Computed properties of Sn3SiS4Te4 (P1)

Sn3SiS4Te4 was built from SiSTe (P21/c; itself a constructed crystal) by replacing 75% of the Si by Sn in an ordered pattern.

r2SCAN+D3(BJ): meta-GGA DFT, gave the structure
HSE06+D3(BJ): hybrid DFT, relaxed for itself
rVV10: plane-wave DFT, relaxed for itself

Computing times, on virtual CPUs of a shared Intel Xeon server
Method | k-points | One run
r2SCAN+D3(BJ) | 4×4×5 | 3.5 min on 4 CPUs
rVV10 | 4×4×5 | 6.8 min on 2 CPUs
r2SCAN+rVV10 | 4×4×5 | 3.5 min on 2 CPUs
DD-r2SCANH | 2×2×3 | 4 min on 2 CPUs
HSE06+D3(BJ) | 2×2×3 | 2.9 min on 2 CPUs
One run is the wall time to compute the 12-atom cell from scratch, at fixed geometry with those k-points, plus any analysis of its bands, orbitals and charges, which differs between methods. One run of DD-r2SCANH leaves out the run for its permittivity. Semilocal runs correct the energies, forces and stresses of HSE06+D3(BJ) for a coarse k-mesh, and a single run's time leaves them out.

Spin-orbit coupling is left out of the properties listed below, though the crystal holds Te. The formation energy's elemental references include the S8 molecule. HSE06+D3(BJ): In tests on layered crystals, this functional made a layer's own lattice about 1% too small, and put the layers about 3% too close. The HSE06+D3(BJ) k-mesh is coarse, which can put its gap about 0.05 eV off.

Property | r2SCAN+D3(BJ) | HSE06+D3(BJ) | rVV10
Band gap (eV) | 1.36 | 1.59 | 0.59
Formation energy (eV/atom) | −0.326 | −0.317 | −0.254
Volume per atom (Å³) | 32.35 | 29.61 | 31.89
Harmonic-mean electron mass (m_e) | 0.575 | 0.473 | n/a

In r2SCAN+D3(BJ) the gap is indirect; the valence edge is mainly Te p; the conduction edge is mainly Te p and Sn s. The hybrid DD-r2SCANH in a DFT program disagrees on the band gap, giving 2.11 eV. The machine-learned potential PET-OMAD-S+D3(BJ) has no result, as it relaxes the crystal to another structure.

At 0 K, r2SCAN+D3(BJ) finds no imaginary vibration at the zone centre.

The crystal is triclinic (P1). Its primitive cell in extended XYZ format, in Å:
12
Lattice="7.5094 -0.4726 -0.7034 -0.5271 8.0215 -0.3899 -2.286 -0.1797 6.704" pbc="T T T"
Si 0.605 1.056 0.848
Sn 4.051 6.28 4.667
Sn 5.343 4.474 1.446
Sn -0.662 2.83 4.212
S -0.035 5.022 3.331
S 4.654 2.357 2.424
S 6.072 0.437 -0.501
S 1.068 7.43 -0.471
Te 0.926 0.749 3.329
Te 3.741 6.645 1.988
Te 3.019 3.866 5.423
Te 1.681 3.249 0.266